Relaxed structures: P42/mnm TaO2(100) on P-6m2 TaN(10-10)

3 cells of TaO2(100) on 5 of TaN(10-10), with [001] along [0001]; the film is strained by +1.0% and −1.3% in the plane and +0.4% along its normal. The learned potential PET-MAD placed the film on the substrate, for up to three pairs of terminations. DFT then relaxed up to 6 Å on each side of the interface, with the rest of the substrate held and the rest of the film rigid, and the same atoms of each slab alone.

The interface (25 N, 30 O and 40 Ta atoms), relaxed in r2SCAN+rVV10:
95
Lattice="2.8808 0 0 0 14.6525 0 0 0 38.4" pbc="T T F"
Ta 0.001 0.002 7.39
Ta 0.001 2.932 7.39
Ta 0.001 5.863 7.39
Ta 0.001 8.793 7.39
Ta 0.001 11.724 7.39
N 1.439 1.467 8.224
N 1.439 4.397 8.224
N 1.439 7.328 8.224
N 1.439 10.258 8.224
N 1.439 13.189 8.224
Ta 0.002 1.466 9.908
Ta 0.002 4.396 9.908
Ta 0.002 7.327 9.908
Ta 0.002 10.257 9.908
Ta 0.002 13.188 9.908
N 1.438 -0.001 10.758
N 1.438 2.929 10.758
N 1.438 5.86 10.758
N 1.438 8.79 10.758
N 1.438 11.721 10.758
Ta 0 0 12.441
Ta 0 2.93 12.441
Ta 0 5.861 12.441
Ta 0 8.791 12.441
Ta 0 11.722 12.441
N 1.44 1.465 13.287
N 1.44 4.396 13.287
N 1.44 7.326 13.287
N 1.44 10.257 13.287
N 1.44 13.187 13.287
Ta 0 1.46 14.971
Ta 0 4.407 15.01
Ta 0 7.324 14.985
Ta 0 10.278 14.985
Ta 0 13.17 14.986
N 1.44 2.918 15.837
N 1.44 8.802 15.773
N 1.44 14.634 15.777
N 1.44 5.873 15.879
N 1.44 11.737 15.883
Ta 0 2.868 17.549
Ta 0 8.787 17.483
Ta 0 14.627 17.472
Ta 0 5.914 17.664
Ta 0 11.75 17.665
N 1.44 10.228 18.132
N 1.44 1.341 18.242
N 1.44 4.293 18.16
N 1.44 7.486 18.283
N 1.44 13.263 18.358
O 0 5.673 19.723
Ta 1.44 0.087 20.026
Ta 1.44 9.509 20.049
O 0 11.091 20.085
Ta 1.44 4.327 20.226
O 0 1.58 20.43
O 0 13.472 20.972
O 0 8.357 21.097
O 0 3.741 21.528
O 1.44 5.848 21.7
O 1.44 10.553 21.955
O 1.44 0.657 22.134
Ta 0 11.9 22.077
Ta 0 1.968 22.409
Ta 0 6.97 22.415
O 1.44 12.784 23.315
O 1.44 2.929 23.577
O 1.44 7.867 23.56
O 0 5.491 23.988
O 0 0.664 24.145
O 0 10.365 24.061
Ta 1.441 4.409 24.91
Ta 1.441 9.293 24.91
Ta 1.441 14.177 24.91
O 2.879 3.332 25.955
O 2.879 8.216 25.955
O 2.879 13.1 25.955
O 1.443 0.849 26.408
O 1.443 5.733 26.408
O 1.443 10.617 26.408
Ta 0.001 1.987 27.385
Ta 0.001 6.871 27.385
Ta 0.001 11.755 27.385
O 1.44 3.131 28.424
O 1.44 8.015 28.424
O 1.44 12.899 28.424
O 2.878 0.812 29.05
O 2.878 5.696 29.05
O 2.878 10.581 29.05
Ta 1.44 4.456 29.789
Ta 1.44 9.34 29.789
Ta 1.44 14.224 29.789
O 2.88 4.048 31.02
O 2.88 8.932 31.02
O 2.88 13.816 31.02

The strained slab of P42/mnm TaO2(100) alone (30 O and 15 Ta atoms), relaxed in r2SCAN+rVV10:
45
Lattice="2.8808 0 0 0 14.6525 0 0 0 25.6" pbc="T T F"
O 0.002 4.741 6.702
O 0.001 9.625 6.701
O 0.001 14.51 6.702
Ta 1.442 4.292 7.89
Ta 1.442 9.176 7.89
Ta 1.442 14.061 7.89
O 0.001 3.028 8.563
O 0.001 7.912 8.563
O 0.001 12.796 8.563
O 1.441 0.724 9.242
O 1.44 5.608 9.242
O 1.44 10.492 9.242
Ta 0.001 1.895 10.31
Ta 0.001 6.779 10.309
Ta 0.001 11.664 10.309
O 1.441 3.046 11.239
O 1.441 7.93 11.239
O 1.441 12.814 11.239
O 0.001 0.576 11.761
O 0 5.46 11.761
O 0.001 10.344 11.761
Ta 1.441 4.36 12.773
Ta 1.441 9.244 12.773
Ta 1.441 14.128 12.773
O 2.88 3.283 13.818
O 2.88 8.167 13.818
O 2.88 13.051 13.818
O 1.443 0.8 14.271
O 1.443 5.684 14.271
O 1.443 10.568 14.271
Ta 0.002 1.938 15.249
Ta 0.002 6.822 15.249
Ta 0.002 11.707 15.249
O 1.44 3.082 16.287
O 1.44 7.966 16.287
O 1.44 12.851 16.287
O 2.878 0.763 16.913
O 2.878 5.647 16.913
O 2.878 10.532 16.913
Ta 1.441 4.407 17.652
Ta 1.441 9.291 17.652
Ta 1.441 14.175 17.652
O 0 3.999 18.883
O 0 8.883 18.883
O 0 13.768 18.883
